Relaxed structures: P-3m1 HfS2(0001) on Fd-3m Si(110)

11 cells of HfS2(0001) on 6 of Si(110), with [14-50] along [1-1-1]; the film is strained by +3.1% and −3.3% in the plane and +0.5% along its normal. The learned potential PET-MAD placed the film on the substrate, for up to three pairs of terminations. DFT then relaxed up to 6 Å on each side of the interface, with the rest of the substrate held and the rest of the film rigid, and the same atoms of each slab alone.

The interface (12 H, 44 Hf, 88 S and 144 Si atoms), relaxed in r2SCAN+rVV10:
288
Lattice="7.6806 5.431 0 -7.6806 10.862 0 0 0 60.48" pbc="T T F"
H 0.008 2.223 7.844
H -1.909 4.58 7.844
H 1.932 4.58 7.844
H 5.772 4.58 7.844
H -3.832 7.654 7.844
H 0.008 7.654 7.844
H 3.848 7.654 7.844
H -5.749 10.012 7.844
H -1.909 10.011 7.844
H 1.932 10.011 7.844
H -3.832 13.085 7.844
H 0.008 13.085 7.844
Si 0.008 1.355 9.061
Si -1.913 5.451 9.059
Si 1.927 5.451 9.059
Si 5.768 5.451 9.059
Si -3.832 6.786 9.061
Si 0.008 6.786 9.061
Si 3.849 6.786 9.061
Si -5.753 10.882 9.059
Si -1.913 10.882 9.059
Si 1.928 10.882 9.059
Si -3.832 12.217 9.061
Si 0.008 12.217 9.061
Si 0.006 2.723 10.96
Si 3.846 2.723 10.96
Si -1.913 4.077 10.959
Si 1.927 4.077 10.959
Si 5.767 4.077 10.959
Si -3.834 8.154 10.96
Si 0.006 8.154 10.96
Si 3.846 8.154 10.96
Si -5.754 9.508 10.959
Si -1.914 9.508 10.959
Si 1.927 9.508 10.959
Si 0.006 13.585 10.96
Si 0.004 1.359 12.872
Si -1.918 5.435 12.874
Si 1.922 5.435 12.874
Si 5.763 5.435 12.874
Si -3.836 6.79 12.872
Si 0.004 6.79 12.872
Si 3.844 6.79 12.872
Si -5.758 10.866 12.874
Si -1.918 10.866 12.874
Si 1.922 10.866 12.874
Si -3.836 12.221 12.872
Si 0.004 12.221 12.872
Si 0 2.716 14.787
Si 3.84 2.716 14.787
Si -1.92 4.073 14.787
Si 1.92 4.073 14.787
Si 5.76 4.073 14.787
Si -3.84 8.147 14.787
Si 0 8.146 14.787
Si 3.84 8.146 14.787
Si -5.76 9.504 14.787
Si -1.92 9.504 14.787
Si 1.92 9.504 14.787
Si 0 13.578 14.787
Si 0 1.358 16.707
Si -1.92 5.431 16.707
Si 1.92 5.431 16.707
Si 5.76 5.431 16.707
Si -3.84 6.789 16.707
Si 0 6.789 16.707
Si 3.84 6.789 16.707
Si -5.76 10.862 16.707
Si -1.92 10.862 16.707
Si 1.92 10.862 16.707
Si -3.84 12.22 16.707
Si 0 12.22 16.707
Si 0 2.716 18.627
Si 3.84 2.715 18.627
Si -1.92 4.073 18.627
Si 1.92 4.073 18.627
Si 5.76 4.073 18.627
Si -3.84 8.147 18.627
Si 0 8.146 18.627
Si 3.84 8.146 18.627
Si -5.76 9.504 18.627
Si -1.92 9.504 18.627
Si 1.92 9.504 18.627
Si 0 13.578 18.627
Si 0 1.358 20.548
Si -1.92 5.431 20.548
Si 1.92 5.431 20.548
Si 5.76 5.431 20.548
Si -3.84 6.789 20.548
Si 0 6.789 20.548
Si 3.84 6.789 20.548
Si -5.76 10.862 20.548
Si -1.92 10.862 20.548
Si 1.92 10.862 20.548
Si -3.84 12.22 20.548
Si 0 12.22 20.548
Si 0 2.716 22.468
Si 3.84 2.715 22.468
Si -1.92 4.073 22.468
Si 1.92 4.073 22.468
Si 5.76 4.073 22.468
Si -3.84 8.147 22.468
Si 0 8.146 22.468
Si 3.84 8.146 22.468
Si -5.76 9.504 22.468
Si -1.92 9.504 22.468
Si 1.92 9.504 22.468
Si 0 13.578 22.468
Si 0 1.358 24.388
Si -1.92 5.431 24.388
Si 1.92 5.431 24.388
Si 5.76 5.431 24.388
Si -3.84 6.789 24.388
Si 0 6.789 24.388
Si 3.84 6.789 24.388
Si -5.76 10.862 24.388
Si -1.92 10.862 24.388
Si 1.92 10.862 24.388
Si -3.84 12.22 24.388
Si 0 12.22 24.388
Si 0.026 2.725 26.32
Si -1.914 4.046 26.276
Si 1.961 4.057 26.293
Si 5.786 4.094 26.34
Si -3.878 8.153 26.314
Si -0.006 8.182 26.251
Si 3.847 8.153 26.297
Si -1.948 9.496 26.321
Si 1.919 9.498 26.303
Si -3.803 13.57 26.33
Si -0.007 13.565 26.318
Si -5.786 9.528 26.351
Si -0.018 6.731 28.047
Si -1.913 5.418 28.15
Si 1.971 5.511 28.122
Si -3.878 6.678 28.142
Si 5.817 5.53 28.233
Si 3.881 6.834 28.24
Si -0.022 12.139 28.197
Si 0.03 1.483 28.335
Si -1.938 10.789 28.302
Si 1.879 10.782 28.27
Si -5.774 10.926 28.291
Si -3.809 12.197 28.26
Si 3.877 2.848 30.039
Si -0.042 7.863 30.021
Si 3.931 8.381 29.979
Si -0.023 13.55 30.03
Si -0.046 3.095 30.119
Si 2.007 4.239 30.051
Si -3.931 7.977 30.052
Si -1.939 9.208 30.068
Si 1.8 9.269 30.065
Si -5.768 9.405 30.074
Si -1.854 14.979 30.075
Si -1.992 4.446 30.263
S 2.532 5.381 31.863
S -0.574 6.596 32.024
S -4.269 6.904 31.964
S 6.052 5.045 32.129
S -0.125 12.683 32.137
S 0.353 2.528 32.21
S -2.156 9.809 32.216
S -5.782 10.115 32.198
S -3.745 13.005 32.162
S 4.413 8.23 32.25
S 1.386 9.387 32.368
Hf -2.497 5.278 33.033
Hf 0.61 4.951 33.535
Hf 4.086 4.231 33.695
Hf -1.939 11.901 33.703
Hf 6.134 7.209 33.777
Hf -0.525 8.427 33.794
Hf -4.001 8.893 33.75
Hf 1.347 11.488 33.776
Hf -5.566 12.2 33.754
Hf -0.019 14.596 33.757
Hf 2.793 8.205 34.078
S -1.247 3.956 34.866
S -2.465 7.375 34.892
S 2.173 3.474 35.047
S 3.279 10.331 34.994
S 0.166 0.526 35.094
S 4.244 6.326 35.102
S 0.934 6.879 35.112
S -3.925 10.964 35.113
S 1.768 13.529 35.149
S -0.415 10.529 35.191
S -1.957 13.966 35.167
S 0.387 2.673 38.074
S 5.973 5.141 38.074
S 2.482 5.635 38.074
S -1.009 6.129 38.074
S -4.5 6.623 38.074
S 4.577 8.598 38.074
S 1.086 9.091 38.074
S -2.405 9.585 38.074
S -5.897 10.079 38.074
S -0.311 12.547 38.074
S -3.802 13.041 38.074
Hf 4.096 4.299 39.514
Hf 0.605 4.793 39.514
Hf -2.886 5.287 39.514
Hf 6.191 7.262 39.514
Hf 2.7 7.755 39.514
Hf -0.792 8.249 39.514
Hf -4.283 8.743 39.514
Hf 1.303 11.211 39.514
Hf -2.188 11.705 39.514
Hf -5.679 12.199 39.514
Hf -0.093 14.668 39.514
S 0.118 0.491 40.952
S 2.213 3.453 40.952
S -1.278 3.947 40.952
S 4.308 6.415 40.952
S 0.817 6.909 40.952
S -2.675 7.403 40.952
S 2.911 9.872 40.952
S -0.58 10.365 40.952
S -4.071 10.859 40.952
S 1.515 13.328 40.952
S -1.976 13.822 40.952
S 0.387 2.673 43.987
S 5.973 5.141 43.987
S 2.482 5.635 43.987
S -1.009 6.129 43.987
S -4.5 6.623 43.987
S 4.577 8.598 43.987
S 1.086 9.091 43.987
S -2.405 9.585 43.987
S -5.897 10.079 43.987
S -0.311 12.547 43.987
S -3.802 13.041 43.987
Hf 4.096 4.299 45.427
Hf 0.605 4.793 45.427
Hf -2.886 5.287 45.427
Hf 6.191 7.262 45.427
Hf 2.7 7.755 45.427
Hf -0.792 8.249 45.427
Hf -4.283 8.743 45.427
Hf 1.303 11.211 45.427
Hf -2.188 11.705 45.427
Hf -5.679 12.199 45.427
Hf -0.093 14.668 45.427
S 0.118 0.491 46.865
S 2.213 3.453 46.865
S -1.278 3.947 46.865
S 4.308 6.415 46.865
S 0.817 6.909 46.865
S -2.675 7.403 46.865
S 2.911 9.872 46.865
S -0.58 10.365 46.865
S -4.071 10.859 46.865
S 1.515 13.328 46.865
S -1.976 13.822 46.865
S 0.311 2.601 49.875
S 5.897 5.07 49.875
S 2.406 5.564 49.875
S -1.085 6.057 49.875
S -4.576 6.551 49.875
S 4.501 8.526 49.875
S 1.01 9.02 49.875
S -2.482 9.513 49.875
S -5.973 10.007 49.875
S -0.387 12.476 49.875
S -3.878 12.97 49.875
Hf 4.019 4.221 51.311
Hf 0.527 4.715 51.311
Hf -2.964 5.208 51.311
Hf 6.113 7.183 51.311
Hf 2.622 7.677 51.311
Hf -0.869 8.171 51.311
Hf -4.36 8.664 51.311
Hf 1.226 11.133 51.311
Hf -2.265 11.627 51.311
Hf -5.757 12.121 51.311
Hf -0.171 14.589 51.311
S 0.044 0.414 52.749
S 2.139 3.376 52.749
S -1.353 3.87 52.749
S 4.233 6.339 52.749
S 0.742 6.832 52.749
S -2.749 7.326 52.749
S 2.837 9.795 52.749
S -0.654 10.289 52.749
S -4.146 10.782 52.749
S 1.44 13.251 52.749
S -2.051 13.745 52.749

The strained slab of P-3m1 HfS2(0001) alone (44 Hf and 88 S atoms), relaxed in r2SCAN+rVV10:
132
Lattice="7.6806 5.431 0 -7.6806 10.862 0 0 0 33.6" pbc="T T F"
S 0.553 2.756 6.525
S 6.138 5.224 6.524
S 2.647 5.718 6.524
S -0.843 6.212 6.524
S -4.336 6.706 6.524
S 4.742 8.68 6.523
S 1.251 9.175 6.524
S -2.241 9.668 6.524
S -5.732 10.162 6.524
S -0.145 12.63 6.524
S -3.637 13.124 6.524
Hf -1.328 1.906 7.961
Hf 4.256 4.378 7.964
Hf 0.765 4.868 7.963
Hf -2.727 5.362 7.96
Hf 2.859 7.831 7.961
Hf -0.631 8.325 7.961
Hf -4.123 8.818 7.961
Hf 1.463 11.287 7.965
Hf -2.029 11.782 7.961
Hf -5.519 12.274 7.963
Hf 0.066 14.742 7.961
S 0.281 0.57 9.397
S 2.376 3.532 9.398
S -1.116 4.026 9.397
S 4.471 6.496 9.397
S 0.98 6.989 9.397
S -2.512 7.483 9.397
S 3.075 9.95 9.398
S -0.418 10.444 9.397
S -3.908 10.939 9.398
S 1.678 13.407 9.397
S -1.814 13.901 9.397
S 0.463 2.672 12.402
S 6.049 5.141 12.402
S 2.558 5.634 12.402
S -0.933 6.128 12.402
S -4.424 6.622 12.402
S 4.653 8.597 12.402
S 1.162 9.09 12.402
S -2.329 9.584 12.402
S -5.821 10.078 12.402
S -0.235 12.546 12.402
S -3.726 13.04 12.402
Hf 4.172 4.298 13.841
Hf 0.681 4.792 13.841
Hf -2.81 5.286 13.841
Hf 6.267 7.261 13.841
Hf 2.776 7.755 13.841
Hf -0.716 8.248 13.841
Hf -4.207 8.742 13.841
Hf 1.379 11.211 13.841
Hf -2.112 11.704 13.841
Hf -5.603 12.198 13.841
Hf -0.017 14.667 13.841
S 0.194 0.49 15.279
S 2.289 3.452 15.279
S -1.202 3.946 15.279
S 4.384 6.415 15.279
S 0.893 6.909 15.279
S -2.599 7.402 15.279
S 2.987 9.871 15.279
S -0.504 10.365 15.279
S -3.995 10.858 15.279
S 1.591 13.327 15.279
S -1.9 13.821 15.279
S 0.463 2.672 18.315
S 6.049 5.141 18.315
S 2.558 5.634 18.315
S -0.933 6.128 18.315
S -4.424 6.622 18.315
S 4.653 8.597 18.315
S 1.162 9.09 18.315
S -2.329 9.584 18.315
S -5.821 10.078 18.315
S -0.235 12.546 18.315
S -3.726 13.04 18.315
Hf 4.172 4.298 19.754
Hf 0.681 4.792 19.754
Hf -2.81 5.286 19.754
Hf 6.267 7.261 19.754
Hf 2.776 7.755 19.754
Hf -0.716 8.248 19.754
Hf -4.207 8.742 19.754
Hf 1.379 11.211 19.754
Hf -2.112 11.704 19.754
Hf -5.603 12.198 19.754
Hf -0.017 14.667 19.754
S 0.194 0.49 21.192
S 2.289 3.452 21.192
S -1.202 3.946 21.192
S 4.384 6.415 21.192
S 0.893 6.909 21.192
S -2.599 7.402 21.192
S 2.987 9.871 21.192
S -0.504 10.365 21.192
S -3.995 10.858 21.192
S 1.591 13.327 21.192
S -1.9 13.821 21.192
S 0.387 2.6 24.202
S 5.973 5.069 24.202
S 2.482 5.563 24.202
S -1.009 6.056 24.202
S -4.5 6.55 24.202
S 4.577 8.525 24.202
S 1.086 9.019 24.202
S -2.406 9.513 24.202
S -5.897 10.006 24.202
S -0.311 12.475 24.202
S -3.802 12.969 24.202
Hf 4.095 4.22 25.638
Hf 0.603 4.714 25.638
Hf -2.888 5.208 25.638
Hf 6.189 7.182 25.638
Hf 2.698 7.676 25.638
Hf -0.793 8.17 25.638
Hf -4.284 8.664 25.638
Hf 1.302 11.132 25.638
Hf -2.189 11.626 25.638
Hf -5.681 12.12 25.638
Hf -0.095 14.588 25.638
S 0.12 0.413 27.077
S 2.215 3.376 27.077
S -1.277 3.869 27.077
S 4.309 6.338 27.077
S 0.818 6.832 27.077
S -2.673 7.325 27.077
S 2.913 9.794 27.077
S -0.578 10.288 27.077
S -4.069 10.782 27.077
S 1.516 13.25 27.077
S -1.975 13.744 27.077
